Relaxed structures from a DFT study of XeF2 adsorbed on a free monolayer of WSe2

They can include metastable forms and reference structures, such as a clean host or a free molecule. Learned potentials proposed many of the starting structures, and made any amorphous part.

A slab (F2Se32W16Xe), relaxed in r2SCAN+rVV10 with the first atom held:
51
Lattice="13.1999 0 0 -6.5999 11.4314 0 0 0 24" pbc="T T F"
Se 1.65 0.953 5
Se 4.951 0.953 4.998
Se 8.25 0.954 4.999
Se 11.55 0.955 5
Se -0.001 3.811 5
Se 3.302 3.811 4.997
Se 6.6 3.811 4.999
Se 9.9 3.811 4.997
Se -1.65 6.669 4.999
Se 1.65 6.67 4.998
Se 4.951 6.669 4.999
Se 8.251 6.669 4.999
Se -3.299 9.526 4.998
Se 0 9.527 5
Se 3.3 9.527 4.998
Se 6.601 9.526 4.998
W 0.001 1.906 6.665
W 3.302 1.907 6.662
W 6.6 1.905 6.664
W 9.899 1.909 6.664
W -1.653 4.764 6.664
W 1.653 4.764 6.66
W 4.95 4.764 6.663
W 8.251 4.763 6.662
W -3.299 7.622 6.664
W 0 7.621 6.663
W 3.3 7.622 6.663
W 6.601 7.622 6.663
W -4.949 10.477 6.663
W -1.65 10.48 6.664
W 1.651 10.48 6.664
W 4.951 10.478 6.661
Se 1.655 0.95 8.325
Se 4.951 0.953 8.329
Se 8.25 0.954 8.329
Se 11.546 0.951 8.324
Se 0.001 3.817 8.323
Se 3.3 3.811 8.328
Se 6.601 3.811 8.328
Se 9.898 3.813 8.331
Se -1.65 6.669 8.329
Se 1.651 6.669 8.327
Se 4.95 6.669 8.328
Se 8.251 6.668 8.328
Se -3.299 9.526 8.329
Se 0 9.527 8.328
Se 3.301 9.527 8.327
Se 6.601 9.527 8.328
F 11.504 2.929 11.139
Xe -0.032 1.952 11.678
F 1.624 0.977 12.211

A slab (F2Se32W16Xe), relaxed in r2SCAN+rVV10 with the first atom held:
51
Lattice="13.1999 0 0 -6.5999 11.4314 0 0 0 24" pbc="T T F"
Se 1.65 0.953 5
Se 4.949 0.954 5.001
Se 8.249 0.954 5.002
Se 11.549 0.953 5.002
Se 0 3.811 4.999
Se 3.299 3.811 5.001
Se 6.599 3.811 4.999
Se 9.898 3.811 5.002
Se -1.651 6.669 5
Se 1.65 6.668 5
Se 4.95 6.669 5.001
Se 8.249 6.668 5.001
Se -3.301 9.527 5.002
Se -0.002 9.526 5
Se 3.3 9.526 4.999
Se 6.6 9.526 5
W 0.001 1.907 6.664
W 3.299 1.905 6.665
W 6.598 1.909 6.666
W 9.9 1.905 6.667
W -1.649 4.764 6.663
W 1.65 4.763 6.665
W 4.95 4.763 6.664
W 8.245 4.763 6.666
W -3.301 7.621 6.665
W -0.001 7.621 6.664
W 3.3 7.621 6.665
W 6.599 7.622 6.665
W -4.951 10.48 6.665
W -1.65 10.48 6.665
W 1.65 10.477 6.663
W 4.95 10.477 6.664
Se 8.245 0.95 8.325
Se 1.65 0.953 8.331
Se 4.949 0.954 8.331
Se 11.554 0.95 8.327
Se -0.001 3.811 8.33
Se 3.3 3.811 8.33
Se 6.597 3.812 8.333
Se 9.9 3.816 8.325
Se -1.65 6.668 8.329
Se 1.649 6.669 8.329
Se 4.949 6.668 8.33
Se 8.248 6.668 8.331
Se -3.301 9.527 8.33
Se 0 9.526 8.329
Se 3.299 9.527 8.33
Se 6.599 9.526 8.331
F 8.166 2.897 11.13
Xe 9.837 1.942 11.685
F 11.501 0.99 12.236
